Relaxed structures from a DFT study of Mn at the coincidence interface of Rh(111) with O-terminated α-quartz SiO2(0001)

They can include metastable forms and reference structures, such as a clean host or a free molecule. Learned potentials proposed many of the starting structures, and made any amorphous part.

A periodic cell (MnO48Rh91Si20, net moment 3 μB), relaxed in r2SCAN with the first 25 atoms held:
160
Lattice="9.4058 2.3273 0 -6.7184 6.982 0 1.2485 0.1723 25.9086" pbc="T T T"
Si 6.759 2.801 22.11
Si -1.368 5.138 22.058
Si 3.538 5.823 22.062
Si 2.086 1.313 22.208
O 3.373 4.377 22.746
O -1.417 3.805 22.944
O 6.399 4.162 22.872
O -1.533 6.417 23.088
O -4.511 6.906 23.083
O 6.554 1.607 23.213
O 1.36 2.375 23.244
O 3.611 6.901 23.314
Rh -2.983 6.443 24.559
Rh 3.714 4.147 24.734
Rh -0.254 1.803 24.829
Rh 5.121 1.808 24.815
Rh 1.062 4.144 24.845
Rh 6.403 4.155 24.824
Rh -0.327 6.392 24.82
Rh 5.032 6.444 24.834
Rh 1.053 8.769 24.837
Rh 3.719 8.832 24.817
Rh 2.431 1.874 24.937
Rh -1.655 4.065 24.865
Rh 2.333 6.461 24.858
Rh 2.507 0.868 1.044
Rh 3.824 3.2 1.036
Rh 6.52 3.21 1.04
Rh -0.218 5.517 1.03
Rh 5.141 5.526 1.048
Rh 1.153 7.864 1.048
Rh -0.193 0.852 1.105
Rh -1.563 3.2 1.107
Rh 1.155 3.205 1.113
Rh -2.922 5.522 1.055
Rh 2.478 5.517 1.113
Rh -1.547 7.834 1.118
Rh 3.843 7.855 1.063
Rh 7.856 2.397 3.243
Rh -4.24 4.742 3.244
Rh -0.203 2.403 3.269
Rh 2.486 2.402 3.259
Rh 5.176 2.398 3.274
Rh -1.56 4.722 3.281
Rh 1.135 4.738 3.27
Rh 3.826 4.725 3.254
Rh 6.515 4.722 3.268
Rh -0.209 7.049 3.255
Rh -5.576 7.056 3.258
Rh -2.882 7.054 3.289
Rh 2.48 7.053 3.29
Rh 1.141 1.629 5.464
Rh 3.823 1.625 5.472
Rh 6.511 1.63 5.46
Rh -2.904 3.946 5.463
Rh -0.207 3.956 5.459
Rh 2.48 3.952 5.464
Rh 5.165 3.952 5.456
Rh 7.858 3.95 5.459
Rh -4.239 6.283 5.469
Rh -1.545 6.274 5.472
Rh 1.145 6.288 5.462
Rh 3.823 6.281 5.464
Rh 2.483 8.611 5.464
Rh -0.194 5.515 7.639
Rh 5.168 5.512 7.637
Rh 2.468 0.849 7.667
Rh -0.206 0.855 7.654
Rh -1.538 3.17 7.66
Rh 1.132 3.187 7.673
Rh 3.812 3.183 7.661
Rh 6.516 3.175 7.668
Rh -2.89 5.496 7.66
Rh 2.475 5.497 7.686
Rh -1.551 7.835 7.666
Rh 1.145 7.837 7.654
Rh 3.814 7.83 7.679
Rh 5.145 2.417 9.805
Rh 6.493 4.704 9.844
Rh -2.901 7.041 9.807
Rh -0.202 7.055 9.814
Rh 5.165 7.054 9.816
Rh -0.201 2.392 9.867
Rh 2.454 2.406 9.923
Rh 7.845 2.388 9.889
Rh -1.533 4.679 9.851
Rh 1.157 4.73 9.898
Rh 3.784 4.726 9.854
Rh -5.575 7.036 9.852
Rh 2.483 7.04 9.937
Rh 3.834 1.583 11.915
Rh -2.886 3.955 11.933
Rh 5.138 3.957 11.948
Rh -1.547 6.23 11.898
Rh 1.121 1.544 12.029
Rh 6.468 1.693 11.994
Rh -0.164 3.979 12.031
Rh 7.831 4.005 12.025
Rh 3.851 6.326 12.027
Rh 2.464 8.602 12.039
Rh -4.189 6.292 12.066
Rh 1.098 6.41 12.062
Mn 2.479 3.942 12.453
O 5.418 5.996 13.636
O 5.034 1.416 13.723
O 9.818 2.519 13.725
O 3.896 3.699 13.782
O 1.119 4.152 13.824
O 7.917 4.335 13.994
O 0.38 6.664 14.14
O -3.698 6.213 14.266
Rh -1.667 6.529 14.337
Si 4.404 2.546 14.782
Si 8.943 3.395 14.8
Si -3.614 4.677 14.835
Si 1.141 5.42 14.856
O -2.001 4.708 15.338
O 2.619 5.924 15.274
O 0.663 1.878 15.64
O 3.292 1.809 15.686
O 5.585 3.108 15.703
O 8.138 2.473 15.882
O 5.002 6.525 16.148
O 0.419 4.976 16.24
Si 1.943 1.57 16.559
Si 3.512 6.086 16.611
Si 6.739 2.535 16.681
Si -1.08 4.689 16.733
O -4.866 7.059 17.184
O -0.402 8.037 17.163
O -1.226 3.237 17.365
O 3.495 4.695 17.42
O 3.006 7.261 17.59
O 1.95 2.591 17.8
O -1.533 5.826 17.792
O 6.773 3.481 17.984
Si 3.758 8.506 18.306
Si -0.959 7.214 18.44
Si 2.626 3.861 18.505
Si 7.35 4.864 18.564
O 9.297 2.342 19.042
O 6.164 5.843 18.995
O 1.434 4.733 19.134
O -2.166 7.983 19.192
O 4.806 8.006 19.422
O 0.246 6.989 19.492
O 3.609 3.401 19.688
O -1.078 2.286 19.822
Si 5.696 6.875 20.143
Si 4.367 2.142 20.344
Si 9.11 3.292 20.335
Si 1.044 5.814 20.266
O 5.828 2.607 20.811
O 1.177 1.287 20.881
O -2.462 5.264 20.873
O 2.358 6.316 21.048
O 4.894 6.017 21.226
O 0.084 5.17 21.371
O 3.568 1.619 21.645
O 8.28 2.647 21.555

A periodic cell (MnO48Rh91Si20, net moment 1.8 μB), relaxed in r2SCAN with the first 25 atoms held:
160
Lattice="9.4058 2.3273 0 -6.7184 6.982 0 1.2485 0.1723 25.9086" pbc="T T T"
Si 6.759 2.801 22.11
Si -1.368 5.138 22.058
Si 3.538 5.823 22.062
Si 2.086 1.313 22.208
O 3.373 4.377 22.746
O -1.417 3.805 22.944
O 6.399 4.162 22.872
O -1.533 6.417 23.088
O -4.511 6.906 23.083
O 6.554 1.607 23.213
O 1.36 2.375 23.244
O 3.611 6.901 23.314
Rh -2.983 6.443 24.559
Rh 3.714 4.147 24.734
Rh -0.254 1.803 24.829
Rh 5.121 1.808 24.815
Rh 1.062 4.144 24.845
Rh 6.403 4.155 24.824
Rh -0.327 6.392 24.82
Rh 5.032 6.444 24.834
Rh 1.053 8.769 24.837
Rh 3.719 8.832 24.817
Rh 2.431 1.874 24.937
Rh -1.655 4.065 24.865
Rh 2.333 6.461 24.858
Rh 2.515 0.872 1.044
Rh 3.832 3.204 1.04
Rh 6.527 3.214 1.038
Rh -0.211 5.52 1.031
Rh 5.147 5.528 1.048
Rh 1.16 7.867 1.048
Rh -0.185 0.855 1.107
Rh -1.555 3.204 1.105
Rh 1.165 3.21 1.112
Rh -2.914 5.527 1.054
Rh 2.485 5.523 1.113
Rh -1.539 7.841 1.121
Rh 3.851 7.86 1.062
Rh 7.871 2.404 3.244
Rh -4.225 4.749 3.24
Rh -0.188 2.411 3.266
Rh 2.502 2.41 3.258
Rh 5.191 2.406 3.281
Rh -1.545 4.731 3.277
Rh 1.151 4.745 3.271
Rh 3.843 4.734 3.262
Rh 6.533 4.731 3.265
Rh -5.561 7.064 3.261
Rh -2.866 7.063 3.289
Rh -0.192 7.057 3.257
Rh 2.498 7.061 3.292
Rh 1.163 1.642 5.459
Rh 3.844 1.639 5.476
Rh 6.536 1.641 5.46
Rh -2.879 3.962 5.458
Rh -0.184 3.969 5.456
Rh 2.506 3.971 5.468
Rh 5.194 3.965 5.464
Rh 7.884 3.964 5.459
Rh -4.217 6.291 5.468
Rh -1.523 6.288 5.466
Rh 1.17 6.3 5.466
Rh 3.847 6.292 5.468
Rh 2.509 8.622 5.473
Rh -0.161 5.528 7.641
Rh 5.2 5.532 7.642
Rh -0.173 0.869 7.658
Rh 2.507 0.87 7.652
Rh -1.508 3.189 7.661
Rh 1.159 3.201 7.66
Rh 3.843 3.199 7.673
Rh 6.542 3.199 7.655
Rh -2.86 5.512 7.662
Rh 2.511 5.515 7.7
Rh -1.513 7.844 7.666
Rh 1.18 7.856 7.659
Rh 3.848 7.852 7.69
Rh 5.205 2.427 9.802
Rh -2.87 7.062 9.809
Rh -0.152 7.07 9.814
Rh 5.196 7.074 9.831
Rh -0.177 2.393 9.859
Rh 2.514 2.413 9.86
Rh 7.896 2.393 9.891
Rh -1.491 4.699 9.851
Rh 1.206 4.745 9.908
Rh 3.835 4.746 9.869
Rh 6.539 4.717 9.855
Rh -5.552 7.051 9.889
Rh 2.522 7.08 9.945
Rh 3.852 1.613 11.923
Rh -1.522 6.263 11.892
Rh 1.197 1.623 11.963
Rh 6.516 1.683 11.974
Rh -2.823 3.973 11.952
Rh -0.151 3.98 12.037
Rh 5.206 3.968 11.964
Rh 7.906 3.981 12.021
Rh 3.904 6.357 12.032
Rh -4.173 6.309 12.08
Rh 1.114 6.406 12.06
Rh 2.508 4.037 12.219
Mn 2.542 8.628 12.194
O 5.452 6.006 13.629
O 5.09 1.414 13.718
O 3.953 3.705 13.734
O 1.146 4.073 13.79
O 7.969 4.096 13.986
O 2.732 8.834 13.977
O 0.403 6.602 14.129
O -3.695 6.233 14.267
Rh -1.645 6.523 14.332
Si 4.44 2.555 14.755
Si 8.919 3.114 14.844
Si -3.618 4.693 14.834
Si 1.167 5.346 14.828
O -2.004 4.701 15.324
O 2.63 5.853 15.28
O 0.77 1.633 15.435
O 3.353 1.792 15.667
O 5.597 3.14 15.698
O 8.123 2.523 16.13
O 4.997 6.527 16.137
O 0.421 4.879 16.194
Si 1.977 1.512 16.484
Si 3.513 6.079 16.611
Si -1.077 4.624 16.711
Si 6.659 2.56 16.772
O -4.804 7.048 17.219
O -0.516 8.05 17.182
O -1.266 3.164 17.324
O 3.51 4.705 17.45
O 3.01 7.272 17.573
O 1.891 2.619 17.653
O -1.494 5.758 17.788
O 6.632 3.494 18.084
Si 3.756 8.511 18.309
Si -0.966 7.156 18.449
Si 2.606 3.813 18.457
Si 7.314 4.865 18.574
O 9.294 2.366 19.024
O 6.175 5.903 18.987
O 1.431 4.669 19.142
O -2.165 7.867 19.265
O 0.289 6.956 19.445
O 4.765 8.011 19.462
O 3.581 3.282 19.616
O -1.089 2.298 19.817
Si 1.055 5.78 20.249
Si 5.684 6.892 20.158
Si 4.368 2.089 20.347
Si 9.107 3.305 20.326
O 5.814 2.596 20.818
O 1.175 1.296 20.88
O -2.479 5.279 20.893
O 2.363 6.292 21.034
O 4.898 6.001 21.228
O 0.077 5.171 21.358
O 8.277 2.652 21.544
O 3.571 1.619 21.668

A periodic cell (MnO48Rh91Si20, net moment 1.7 μB), relaxed in r2SCAN with the first 25 atoms held:
160
Lattice="9.4058 2.3273 0 -6.7184 6.982 0 1.2485 0.1723 25.9086" pbc="T T T"
Si 6.759 2.801 22.11
Si -1.368 5.138 22.058
Si 3.538 5.823 22.062
Si 2.086 1.313 22.208
O 3.373 4.377 22.746
O -1.417 3.805 22.944
O 6.399 4.162 22.872
O -1.533 6.417 23.088
O -4.511 6.906 23.083
O 6.554 1.607 23.213
O 1.36 2.375 23.244
O 3.611 6.901 23.314
Rh -2.983 6.443 24.559
Rh 3.714 4.147 24.734
Rh -0.254 1.803 24.829
Rh 5.121 1.808 24.815
Rh 1.062 4.144 24.845
Rh 6.403 4.155 24.824
Rh -0.327 6.392 24.82
Rh 5.032 6.444 24.834
Rh 1.053 8.769 24.837
Rh 3.719 8.832 24.817
Rh 2.431 1.874 24.937
Rh -1.655 4.065 24.865
Rh 2.333 6.461 24.858
Rh 2.507 0.869 1.047
Rh 3.824 3.2 1.036
Rh 6.518 3.21 1.038
Rh -0.22 5.516 1.03
Rh 5.14 5.527 1.049
Rh -0.194 0.852 1.108
Rh -1.564 3.2 1.108
Rh 1.154 3.205 1.114
Rh -2.922 5.522 1.056
Rh 2.476 5.518 1.115
Rh -1.547 7.835 1.12
Rh 1.152 7.864 1.051
Rh 3.843 7.856 1.062
Rh 7.858 2.395 3.249
Rh -4.242 4.741 3.244
Rh -0.204 2.404 3.27
Rh 2.485 2.403 3.26
Rh 5.176 2.399 3.274
Rh -1.561 4.723 3.282
Rh 1.133 4.739 3.273
Rh 3.826 4.726 3.255
Rh 6.514 4.722 3.27
Rh -5.577 7.056 3.26
Rh -2.884 7.055 3.29
Rh -0.211 7.051 3.261
Rh 2.478 7.052 3.292
Rh 1.141 1.63 5.469
Rh 3.821 1.625 5.475
Rh 6.508 1.634 5.464
Rh -2.902 3.949 5.468
Rh -0.208 3.955 5.462
Rh 2.48 3.952 5.464
Rh 5.162 3.955 5.457
Rh 7.858 3.951 5.458
Rh -4.239 6.281 5.47
Rh -1.55 6.277 5.468
Rh 1.14 6.283 5.474
Rh 3.822 6.279 5.467
Rh 2.486 8.606 5.472
Rh -0.199 5.512 7.647
Rh 5.166 5.513 7.649
Rh -0.21 0.859 7.658
Rh 2.466 0.852 7.68
Rh -1.544 3.172 7.665
Rh 1.127 3.186 7.678
Rh 3.815 3.182 7.662
Rh 6.516 3.166 7.653
Rh -2.895 5.492 7.667
Rh 2.474 5.496 7.695
Rh -1.554 7.828 7.669
Rh 1.143 7.833 7.66
Rh 3.805 7.837 7.667
Rh 5.155 2.416 9.804
Rh 6.486 4.716 9.848
Rh -2.897 7.032 9.815
Rh 5.17 7.043 9.843
Rh -0.203 7.057 9.815
Rh -0.214 2.392 9.872
Rh 2.456 2.389 9.919
Rh 7.844 2.394 9.886
Rh -1.544 4.675 9.869
Rh 1.16 4.732 9.911
Rh 3.791 4.728 9.854
Rh -5.578 7.033 9.854
Rh 2.481 7.048 9.94
Rh 3.834 1.584 11.927
Rh -1.559 6.241 11.907
Rh 1.137 1.543 12.048
Rh 6.483 1.694 11.992
Mn -2.845 3.953 12.022
Rh -0.15 3.954 12.037
Rh 5.135 3.969 11.95
Rh 7.819 4.01 12.005
Rh 3.854 6.338 12.015
Rh 2.48 8.608 12.037
Rh -4.18 6.283 12.055
Rh 1.08 6.4 12.068
Rh 2.483 4 12.229
O 5.548 6.033 13.603
O 5.026 1.426 13.722
O 9.817 2.551 13.721
O 3.934 3.75 13.742
O 1.129 4.105 13.816
O 7.9 4.357 13.98
O 0.392 6.64 14.13
O -3.694 6.229 14.285
Rh -1.658 6.543 14.35
Si 4.378 2.573 14.754
Si 8.918 3.413 14.789
Si -3.584 4.692 14.845
Si 1.168 5.39 14.831
O 2.641 5.909 15.249
O -1.977 4.729 15.354
O 3.239 1.852 15.634
O 0.616 1.887 15.662
O 5.546 3.118 15.705
O 8.1 2.472 15.843
O 5.015 6.506 16.128
O 0.449 4.963 16.225
Si 1.921 1.589 16.546
Si 3.52 6.086 16.593
Si 6.715 2.545 16.664
Si -1.047 4.693 16.74
O -4.858 7.076 17.173
O -0.415 8.047 17.157
O -1.21 3.243 17.371
O 3.498 4.707 17.422
O 3.016 7.277 17.554
O 1.951 2.603 17.792
O -1.498 5.825 17.803
O 6.774 3.491 17.966
Si 3.766 8.513 18.289
Si -0.949 7.224 18.443
Si 2.626 3.87 18.502
Si 7.356 4.866 18.559
O 9.304 2.34 19.033
O 6.17 5.844 18.993
O 1.435 4.744 19.131
O -2.163 7.983 19.195
O 4.811 8.002 19.403
O 0.26 7.009 19.493
O 3.606 3.402 19.685
O -1.078 2.278 19.82
Si 5.697 6.876 20.138
Si 4.365 2.145 20.344
Si 9.111 3.285 20.331
Si 1.045 5.823 20.265
O 5.825 2.612 20.811
O 1.177 1.281 20.881
O -2.467 5.265 20.875
O 2.357 6.318 21.052
O 4.889 6.019 21.219
O 0.08 5.175 21.363
O 3.567 1.622 21.645
O 8.278 2.64 21.55

A periodic cell (MnO48Rh91Si20, net moment 2 μB), relaxed in r2SCAN with the first 25 atoms held:
160
Lattice="9.4058 2.3273 0 -6.7184 6.982 0 1.2485 0.1723 25.9086" pbc="T T T"
Si 6.759 2.801 22.11
Si -1.368 5.138 22.058
Si 3.538 5.823 22.062
Si 2.086 1.313 22.208
O 3.373 4.377 22.746
O -1.417 3.805 22.944
O 6.399 4.162 22.872
O -1.533 6.417 23.088
O -4.511 6.906 23.083
O 6.554 1.607 23.213
O 1.36 2.375 23.244
O 3.611 6.901 23.314
Rh -2.983 6.443 24.559
Rh 3.714 4.147 24.734
Rh -0.254 1.803 24.829
Rh 5.121 1.808 24.815
Rh 1.062 4.144 24.845
Rh 6.403 4.155 24.824
Rh -0.327 6.392 24.82
Rh 5.032 6.444 24.834
Rh 1.053 8.769 24.837
Rh 3.719 8.832 24.817
Rh 2.431 1.874 24.937
Rh -1.655 4.065 24.865
Rh 2.333 6.461 24.858
Rh 2.507 0.869 1.046
Rh 3.824 3.201 1.037
Rh 6.519 3.21 1.041
Rh -0.218 5.518 1.032
Rh 5.142 5.528 1.048
Rh 1.153 7.864 1.047
Rh -0.193 0.852 1.106
Rh -1.563 3.2 1.107
Rh 1.156 3.205 1.112
Rh -2.922 5.523 1.054
Rh 2.478 5.519 1.117
Rh -1.547 7.836 1.119
Rh 3.843 7.856 1.063
Rh 7.858 2.398 3.245
Rh -4.24 4.742 3.243
Rh -0.203 2.405 3.269
Rh 2.486 2.404 3.26
Rh 5.178 2.4 3.275
Rh -1.56 4.723 3.279
Rh 1.135 4.74 3.273
Rh 3.826 4.726 3.258
Rh 6.515 4.723 3.27
Rh -5.576 7.057 3.26
Rh -2.883 7.057 3.289
Rh -0.208 7.051 3.256
Rh 2.481 7.053 3.295
Rh 1.143 1.629 5.466
Rh 3.825 1.627 5.474
Rh 6.511 1.633 5.46
Rh -2.899 3.952 5.46
Rh -0.207 3.959 5.459
Rh 2.478 3.952 5.468
Rh 5.166 3.954 5.456
Rh 7.86 3.953 5.466
Rh -4.239 6.284 5.47
Rh -1.548 6.279 5.467
Rh 1.147 6.292 5.472
Rh 3.828 6.281 5.473
Rh 2.487 8.612 5.465
Rh -0.193 5.513 7.643
Rh 5.167 5.515 7.634
Rh -0.207 0.859 7.659
Rh 2.468 0.858 7.677
Rh -1.536 3.172 7.667
Rh 1.139 3.192 7.663
Rh 3.822 3.186 7.664
Rh 6.523 3.18 7.67
Rh -2.887 5.497 7.662
Rh 2.478 5.498 7.695
Rh -1.547 7.836 7.667
Rh 1.147 7.834 7.651
Rh 3.816 7.834 7.684
Rh 5.163 2.42 9.806
Rh -2.9 7.043 9.809
Rh -0.199 7.054 9.813
Rh 5.168 7.051 9.82
Rh -0.212 2.379 9.882
Rh 2.454 2.392 9.918
Rh 7.846 2.397 9.886
Rh -1.526 4.674 9.857
Rh 1.16 4.731 9.907
Rh 3.788 4.727 9.854
Rh 6.509 4.702 9.862
Rh -5.584 7.04 9.855
Rh 2.483 7.05 9.941
Rh 3.84 1.592 11.926
Rh -2.868 3.959 11.939
Rh -1.564 6.239 11.904
Rh 1.146 1.532 12.039
Rh 6.472 1.694 11.984
Rh -0.182 3.978 12.03
Rh 5.137 3.964 11.954
Rh 3.861 6.328 12.034
Rh 2.468 8.613 12.022
Rh -4.198 6.288 12.07
Rh 1.088 6.409 12.071
Rh 2.444 3.994 12.214
Mn 7.791 4.024 12.175
O 5.434 6.017 13.639
O 5.031 1.421 13.722
O 9.795 2.553 13.716
O 3.913 3.727 13.737
O 1.107 4.103 13.805
O 7.885 4.317 13.994
O 0.387 6.638 14.133
O -3.701 6.231 14.279
Rh -1.665 6.535 14.343
Si 4.377 2.566 14.753
Si 8.919 3.395 14.813
Si -3.612 4.694 14.843
Si 1.157 5.383 14.829
O -1.999 4.715 15.341
O 2.629 5.896 15.259
O 3.248 1.839 15.643
O 0.622 1.882 15.663
O 5.549 3.114 15.701
O 8.104 2.461 15.87
O 5.001 6.53 16.148
O 0.429 4.947 16.216
Si 1.926 1.581 16.55
Si 3.509 6.085 16.601
Si 6.706 2.537 16.673
Si -1.069 4.68 16.728
O -4.867 7.067 17.173
O -0.43 8.038 17.155
O -1.231 3.229 17.358
O 3.498 4.703 17.427
O 2.997 7.27 17.567
O 1.953 2.595 17.794
O -1.512 5.813 17.795
O 6.76 3.48 17.977
Si 3.757 8.506 18.293
Si -0.958 7.209 18.441
Si 2.628 3.862 18.505
Si 7.346 4.858 18.559
O 9.3 2.34 19.037
O 6.164 5.84 18.995
O 1.435 4.732 19.135
O -2.167 7.97 19.2
O 4.807 7.999 19.404
O 0.256 6.994 19.485
O 3.61 3.394 19.684
O -1.079 2.279 19.815
Si 5.696 6.875 20.139
Si 4.367 2.137 20.345
Si 9.111 3.288 20.332
Si 1.045 5.816 20.264
O 5.828 2.605 20.811
O 1.177 1.284 20.88
O -2.465 5.264 20.873
O 2.358 6.316 21.048
O 4.891 6.02 21.223
O 0.082 5.175 21.367
O 3.568 1.62 21.648
O 8.28 2.645 21.553

A periodic cell (MnO48Rh91Si20, net moment 3.6 μB), relaxed in r2SCAN with the first 25 atoms held:
160
Lattice="9.4058 2.3273 0 -6.7184 6.982 0 1.2485 0.1723 25.9086" pbc="T T T"
Si 6.759 2.801 22.11
Si -1.368 5.138 22.058
Si 3.538 5.823 22.062
Si 2.086 1.313 22.208
O 3.373 4.377 22.746
O -1.417 3.805 22.944
O 6.399 4.162 22.872
O -1.533 6.417 23.088
O -4.511 6.906 23.083
O 6.554 1.607 23.213
O 1.36 2.375 23.244
O 3.611 6.901 23.314
Rh -2.983 6.443 24.559
Rh 3.714 4.147 24.734
Rh -0.254 1.803 24.829
Rh 5.121 1.808 24.815
Rh 1.062 4.144 24.845
Rh 6.403 4.155 24.824
Rh -0.327 6.392 24.82
Rh 5.032 6.444 24.834
Rh 1.053 8.769 24.837
Rh 3.719 8.832 24.817
Rh 2.431 1.874 24.937
Rh -1.655 4.065 24.865
Rh 2.333 6.461 24.858
Rh 2.51 0.876 1.048
Rh 3.826 3.206 1.037
Rh 6.521 3.216 1.04
Rh -0.217 5.522 1.034
Rh 5.144 5.534 1.049
Rh 1.155 7.87 1.05
Rh -0.191 0.859 1.106
Rh -1.561 3.206 1.105
Rh 1.156 3.212 1.114
Rh -2.919 5.53 1.056
Rh 2.48 5.525 1.112
Rh -1.545 7.842 1.117
Rh 3.846 7.864 1.061
Rh 7.861 2.411 3.243
Rh -4.236 4.756 3.241
Rh -0.2 2.419 3.271
Rh 2.49 2.418 3.259
Rh 5.181 2.413 3.274
Rh -1.556 4.737 3.286
Rh 3.831 4.739 3.257
Rh 6.518 4.737 3.269
Rh 1.139 4.752 3.272
Rh -5.572 7.071 3.259
Rh -2.877 7.071 3.291
Rh -0.202 7.062 3.26
Rh 2.486 7.067 3.289
Rh 1.149 1.65 5.466
Rh 3.828 1.65 5.474
Rh 6.518 1.653 5.455
Rh -2.895 3.971 5.458
Rh -0.208 3.974 5.472
Rh 2.487 3.972 5.462
Rh 5.17 3.973 5.466
Rh 7.865 3.97 5.457
Rh -4.234 6.303 5.468
Rh -1.543 6.307 5.471
Rh 1.161 6.304 5.471
Rh 3.833 6.302 5.466
Rh 2.492 8.633 5.464
Rh -0.178 5.543 7.639
Rh 5.173 5.532 7.646
Rh -0.2 0.883 7.656
Rh 2.477 0.884 7.674
Rh -1.531 3.201 7.664
Rh 1.145 3.216 7.671
Rh 3.826 3.215 7.679
Rh 6.519 3.202 7.668
Rh -2.883 5.524 7.657
Rh 2.486 5.528 7.688
Rh -1.54 7.857 7.657
Rh 1.155 7.868 7.652
Rh 3.824 7.857 7.679
Rh 5.165 2.462 9.831
Rh -1.511 4.727 9.835
Rh 6.504 4.738 9.839
Rh -2.894 7.079 9.804
Rh -0.186 7.096 9.8
Rh 5.178 7.068 9.811
Rh -0.191 2.422 9.867
Rh 2.481 2.423 9.911
Rh 7.842 2.43 9.885
Rh 3.828 4.736 9.937
Rh 1.182 4.76 9.9
Rh -5.566 7.07 9.855
Rh 2.492 7.08 9.935
Rh 3.826 1.62 11.928
Rh -2.817 4.02 11.905
Rh -1.539 6.298 11.875
Rh 6.469 1.74 11.99
Rh -0.195 4.016 12.027
Rh 7.852 4.014 12.003
Rh 3.851 6.39 12.002
Rh 2.464 8.662 12.032
Rh 1.171 1.572 12.052
Rh -4.188 6.294 12.062
Rh 1.099 6.44 12.069
Rh 2.43 4.041 12.163
Mn 5.202 4.119 12.349
O 5.471 5.883 13.606
O 5.012 1.379 13.732
O 9.817 2.536 13.734
O 3.863 3.641 13.771
O 1.1 4.097 13.786
O 7.865 4.306 13.989
O 0.372 6.629 14.132
O -3.713 6.117 14.235
Rh -1.676 6.48 14.321
Si 4.341 2.491 14.788
Si 8.904 3.383 14.798
Si -3.602 4.586 14.812
Si 1.144 5.368 14.817
O 2.617 5.885 15.242
O -1.999 4.657 15.328
O 3.228 1.747 15.674
O 0.6 1.867 15.67
O 5.519 3.067 15.712
O 8.089 2.444 15.856
O 4.998 6.444 16.116
O 0.424 4.927 16.208
Si 1.889 1.535 16.566
Si 3.5 6.034 16.586
Si 6.7 2.509 16.67
Si -1.071 4.652 16.72
O -4.91 7.018 17.171
O -0.423 8.009 17.156
O -1.23 3.207 17.363
O 3.465 4.642 17.392
O 3.007 7.207 17.577
O 1.929 2.544 17.816
O -1.524 5.791 17.779
O 6.754 3.459 17.969
Si 3.742 8.457 18.303
Si -0.961 7.18 18.436
Si 2.614 3.821 18.501
Si 7.345 4.832 18.558
O 6.165 5.813 19.002
O 9.286 2.285 19.057
O 1.433 4.7 19.142
O -2.162 7.947 19.203
O 4.811 7.976 19.405
O 0.254 6.962 19.476
O 3.619 3.373 19.669
O -1.075 2.247 19.808
Si 5.703 6.857 20.142
Si 4.374 2.121 20.341
Si 9.113 3.259 20.335
Si 1.049 5.794 20.263
O 5.832 2.596 20.808
O 1.179 1.267 20.877
O -2.457 5.254 20.865
O 2.365 6.306 21.036
O 4.898 6.014 21.233
O 0.088 5.169 21.377
O 3.569 1.618 21.646
O 8.283 2.637 21.566
